Relaxed crystal structures

BaSm2Mo4O16 (C2/c), relaxed in HSE06:
{"group": "C2/c", "cell": {"a": 5.332, "b": 12.705, "c": 19.794, "beta": 91.46}, "sites": [["Ba", "4e", 0, 0.0286, 0.25], ["Sm", "8f", 0.0018, 0.1482, 0.4678], ["Mo", "8f", -0.001, 0.2613, 0.8523], ["Mo", "8f", 0.0095, 0.4411, 0.0892], ["O", "8f", 0.1093, 0.4156, 0.334], ["O", "8f", 0.112, 0.1425, 0.8249], ["O", "8f", 0.1543, 0.3313, 0.0456], ["O", "8f", 0.164, 0.2414, 0.568], ["O", "8f", 0.2043, 0.312, 0.7076], ["O", "8f", 0.2282, 0.4571, 0.6001], ["O", "8f", 0.2428, 0.1514, 0.1327], ["O", "8f", 0.2464, 0.0178, 0.5363]]}

BaSm2W4O16 (C2/c), relaxed in HSE06:
{"group": "C2/c", "cell": {"a": 5.269, "b": 12.726, "c": 19.779, "beta": 92.82}, "sites": [["Ba", "4e", 0, 0.0338, 0.25], ["Sm", "8f", 0.0015, 0.1471, 0.4676], ["W", "8f", 0.0001, 0.2531, 0.8526], ["W", "8f", 0.0189, 0.4399, 0.0926], ["O", "8f", 0.1249, 0.4187, 0.3321], ["O", "8f", 0.1352, 0.1322, 0.8302], ["O", "8f", 0.1561, 0.3305, 0.0451], ["O", "8f", 0.1681, 0.2385, 0.5687], ["O", "8f", 0.2085, 0.2996, 0.7107], ["O", "8f", 0.2293, 0.4518, 0.6023], ["O", "8f", 0.246, 0.1547, 0.1334], ["O", "8f", 0.2534, 0.0178, 0.5366]]}

RaSm2W4O16 (C2/c), relaxed in HSE06:
{"group": "C2/c", "cell": {"a": 5.271, "b": 12.769, "c": 20.113, "beta": 92.8}, "sites": [["Ra", "4e", 0, 0.0341, 0.25], ["Sm", "8f", 0.0023, 0.1469, 0.4682], ["W", "8f", 0.0024, 0.252, 0.8556], ["W", "8f", 0.0189, 0.4398, 0.0912], ["O", "8f", 0.1258, 0.4184, 0.3348], ["O", "8f", 0.1394, 0.1317, 0.8339], ["O", "8f", 0.1556, 0.331, 0.0439], ["O", "8f", 0.1684, 0.2384, 0.5673], ["O", "8f", 0.2018, 0.2974, 0.7077], ["O", "8f", 0.2264, 0.4514, 0.6004], ["O", "8f", 0.2438, 0.156, 0.1313], ["O", "8f", 0.2527, 0.0181, 0.5364]]}

SrSm2Mo4O16 (C2/c), relaxed in HSE06:
{"group": "C2/c", "cell": {"a": 5.315, "b": 12.534, "c": 19.402, "beta": 91.48}, "sites": [["Sr", "4e", 0, 0.0282, 0.25], ["Sm", "8f", 0.0002, 0.1482, 0.4671], ["Mo", "8f", -0.0043, 0.2625, 0.8481], ["Mo", "8f", 0.008, 0.4412, 0.0918], ["O", "8f", 0.1115, 0.4165, 0.3298], ["O", "8f", 0.1069, 0.1412, 0.8204], ["O", "8f", 0.1541, 0.3303, 0.0474], ["O", "8f", 0.1634, 0.2413, 0.5702], ["O", "8f", 0.2136, 0.3155, 0.7116], ["O", "8f", 0.2308, 0.457, 0.6027], ["O", "8f", 0.2455, 0.1492, 0.1359], ["O", "8f", 0.2464, 0.0175, 0.5368]]}

RaSm2Mo4O16 (C2/c), relaxed in HSE06:
{"group": "C2/c", "cell": {"a": 5.34, "b": 12.762, "c": 20.103, "beta": 91.22}, "sites": [["Ra", "4e", 0, 0.0285, 0.25], ["Sm", "8f", 0.003, 0.1481, 0.4683], ["Mo", "8f", 0.0025, 0.2608, 0.8551], ["Mo", "8f", 0.0083, 0.4409, 0.0877], ["O", "8f", 0.1105, 0.4151, 0.3365], ["O", "8f", 0.1164, 0.1429, 0.828], ["O", "8f", 0.1538, 0.3318, 0.0445], ["O", "8f", 0.1636, 0.2414, 0.5667], ["O", "8f", 0.1966, 0.311, 0.7045], ["O", "8f", 0.2245, 0.457, 0.5981], ["O", "8f", 0.2396, 0.1523, 0.1305], ["O", "8f", 0.2452, 0.0181, 0.5361]]}

CaSm2Mo4O16 (C2/c), relaxed in HSE06:
{"group": "C2/c", "cell": {"a": 5.333, "b": 12.332, "c": 19.553, "beta": 93.8}, "sites": [["Ca", "4e", 0, 0.0242, 0.25], ["Sm", "8f", -0.0043, 0.1481, 0.4676], ["Mo", "8f", -0.0288, 0.2636, 0.8474], ["Mo", "8f", 0.018, 0.4403, 0.0917], ["O", "8f", 0.0803, 0.4126, 0.3298], ["O", "8f", 0.0727, 0.1392, 0.8194], ["O", "8f", 0.1624, 0.3301, 0.0466], ["O", "8f", 0.1789, 0.2403, 0.5719], ["O", "8f", 0.2305, 0.3242, 0.7139], ["O", "8f", 0.2409, 0.4561, 0.602], ["O", "8f", 0.265, 0.1511, 0.1346], ["O", "8f", 0.2476, 0.0178, 0.5375]]}
